Relaxed point defects in Cu2Al2Se3S (C2)

Each is one defect in a periodic cell, named by the atoms that it adds and removes. Nearby atoms may have rearranged, and its site needn't be the most stable one. Unless it was free, the lattice is the bulk crystal's, which may come from another functional.

One interstitial Br atom (Al12BrCu12S6Se18, charge -1), loosely relaxed in r2SCAN:
49
Lattice="3.6268 -8.2794 4.9355 3.6268 8.2794 4.9355 -4.9298 0 9.8689" pbc="T T T"
Se 1.227 -1.517 3.686
Se 1.223 4.032 3.9
Cu -0.641 -0.012 4.13
Se 3.332 -4.645 4.631
Se 3.676 6.807 5.074
Cu 1.864 -2.895 5.563
Cu 1.863 2.693 5.755
Se 0.076 1.141 6.147
Al 4.237 -5.405 6.761
Al 4.253 5.286 6.835
Al 4.021 -0.01 6.93
S 2.378 -1.519 7.35
S 2.467 -6.838 7.4
S 2.385 4.123 7.434
Al 0.636 -5.643 7.98
Al 0.597 -0.234 8.033
Al 0.622 5.425 7.979
Se -1.176 3.994 8.521
Se -1.252 -1.56 8.753
Se 4.377 1.358 8.84
Cu 2.991 -2.763 9.156
Cu -3.049 -0.001 9.228
Cu 2.656 2.901 9.316
Se 1.202 -4.267 9.86
Se 1.008 1.223 9.902
Se 1.225 6.764 9.861
Cu 5.463 0.07 10.613
Cu -0.663 2.851 10.643
Cu -0.657 -2.969 10.756
Se 3.591 -1.44 11.116
Se -2.515 1.368 11.149
Se 3.547 4.098 11.168
Al 1.921 -5.685 11.647
Al 1.704 -0.134 11.74
Al 1.689 5.419 11.811
S -0.104 -1.382 12.334
S 0.228 -6.916 12.358
S -0.126 4.22 12.382
Al -1.899 -0.101 12.927
Al -1.942 5.586 12.972
Cu 0.133 -3.396 13.325
Se 2.363 1.327 13.515
Cu 0.466 2.781 14.022
Se -1.306 1.257 14.794
Cu 3.347 0.204 15.379
Br 0.583 -3.051 15.814
Se 1.107 3.815 16.084
Se 1.432 -0.358 16.762
Al 1.591 1.968 17.722

One interstitial Br atom (Al12BrCu12S6Se18, charge +1), relaxed in r2SCAN:
49
Lattice="3.6268 -8.2794 4.9355 3.6268 8.2794 4.9355 -4.9298 0 9.8689" pbc="T T T"
Se 1.2 -1.337 3.591
Se 1.149 3.949 3.709
Cu -0.717 0.037 4.19
Se 3.461 -4.09 4.894
Se 3.463 6.665 4.865
Se 3.561 1.261 4.957
Cu 1.683 -2.595 5.593
Cu 1.776 2.723 5.733
Se -0.078 1.262 6.19
Al 4.14 -0.13 6.813
Al 4.174 5.416 6.791
Al 3.623 -5.348 6.882
S 2.359 -1.417 7.411
S 2.402 4.116 7.411
S 2.066 -6.86 7.514
Al 0.565 -0.154 7.998
Al 0.624 5.405 7.991
Al 0.327 -5.573 8.091
Cu -3.386 -0.437 8.549
Se -1.283 -1.521 8.643
Se 4.801 1.278 8.646
Se -1.216 4.033 8.608
Cu 2.952 -2.8 9.121
Cu 2.997 2.798 9.156
Se 1.121 -4.215 9.894
Se 1.295 1.179 9.905
Se 1.132 6.831 9.85
Cu -0.199 3.064 10.504
Cu -0.657 -2.768 10.64
Cu 5.431 0.031 10.637
Br -3.863 1.046 10.938
Se -1.387 1.097 10.88
Se 3.614 -1.513 11.086
Se 3.542 4.089 11.11
Al 1.7 -5.645 11.728
Al 1.692 5.442 11.709
Al 1.762 -0.239 11.826
S -0.133 -6.851 12.309
S 0.057 -1.597 12.434
S -0.044 4.173 12.413
Al -1.935 -5.598 12.942
Al -1.636 -0.187 12.93
Al -1.959 5.307 12.865
Se 2.199 1.25 13.638
Cu 0.391 2.76 14.142
Cu 0.544 -2.901 14.205
Cu 2.962 -0.031 15.589
Se 1.093 4.067 16.037
Se 1.081 -1.485 16.054

One interstitial Br atom (Al12BrCu12S6Se18, atomic moments summing to 0.8 μB), relaxed in r2SCAN:
49
Lattice="3.6268 -8.2794 4.9355 3.6268 8.2794 4.9355 -4.9298 0 9.8689" pbc="T T T"
Se 1.213 -1.507 3.711
Se 1.432 3.92 3.81
Cu -0.648 -0.051 4.222
Se 3.643 6.839 4.96
Cu 1.591 -3.433 5.05
Cu 1.908 2.65 5.787
Se -0.06 1.312 6.149
Al 4.084 -5.568 6.822
Al 4.238 0.031 6.809
Al 4.194 5.398 6.782
Br 2.332 -3.724 7.321
S 2.395 -7.016 7.415
S 2.392 4.153 7.39
S 2.5 -0.882 7.706
Al 0.679 -5.58 7.969
Al 0.569 0.028 8.034
Al 0.599 5.405 8.021
Se -1.206 -1.483 8.604
Se 4.933 1.368 8.644
Se -1.24 4.043 8.681
Cu 2.877 2.604 8.961
Cu -3.06 -0.044 9.193
Cu 3.098 -3.179 9.567
Se 1.012 1.374 9.944
Se 1.147 6.83 9.854
Se 1.012 -4.321 10.091
Cu -0.703 -2.706 10.628
Cu 5.45 -0.015 10.579
Cu -0.758 2.798 10.725
Se 3.249 3.843 10.979
Se 3.591 -1.464 11.127
Se -2.582 1.297 11.146
Al 1.71 -0.069 11.716
Al 1.679 5.447 11.714
Al 1.702 -5.713 11.854
S -0.037 -7.077 12.324
S -0.067 -1.354 12.322
S -0.089 4.2 12.358
Al -1.766 -5.699 12.778
Al -1.858 -0.103 12.944
Al -1.853 5.462 12.971
Se 2.414 1.299 13.546
Cu 0.588 -2.681 14.024
Cu 0.565 2.765 13.98
Se -1.102 -4.318 14.551
Se -1.222 1.319 14.758
Cu 2.933 -0.039 15.479
Se 1.108 4.044 15.972
Se 1.075 -1.47 16.062
